Relaxed structures: CdHgPBr

Hydrostatic pressure was applied to CdHgPBr. The atoms and the lattice relaxed at each pressure.

CdHgPBr (Pmm2), at 2 GPa, relaxed in PBEsol (GPAW):
{"group": "Pmm2", "cell": {"a": 4.385, "b": 4.442, "c": 5.678}, "sites": [["Br", "1c", 0.5, 0, 0.1628], ["Cd", "1d", 0.5, 0.5, 0.8785], ["Hg", "1a", 0, 0, 0.5156], ["P", "1b", 0, 0.5, 0.6793]]}

CdHgPBr (Pmm2), at 4 GPa, relaxed in PBEsol (GPAW):
{"group": "Pmm2", "cell": {"a": 4.372, "b": 4.436, "c": 5.468}, "sites": [["Br", "1c", 0.5, 0, 0.1641], ["Cd", "1d", 0.5, 0.5, 0.8791], ["Hg", "1a", 0, 0, 0.5141], ["P", "1b", 0, 0.5, 0.679]]}

CdHgPBr (Pmm2), at 6 GPa, relaxed in PBEsol (GPAW):
{"group": "Pmm2", "cell": {"a": 4.392, "b": 4.448, "c": 5.21}, "sites": [["Br", "1c", 0.5, 0, 0.1646], ["Cd", "1d", 0.5, 0.5, 0.8781], ["Hg", "1a", 0, 0, 0.5139], ["P", "1b", 0, 0.5, 0.6796]]}

CdHgPBr (Pmm2), at 8 GPa, relaxed in PBEsol (GPAW):
{"group": "Pmm2", "cell": {"a": 4.511, "b": 4.528, "c": 4.714}, "sites": [["Br", "1b", 0, 0.5, 0.8346], ["Cd", "1d", 0.5, 0.5, 0.1304], ["Hg", "1a", 0, 0, 0.4843], ["P", "1c", 0.5, 0, 0.3145]]}
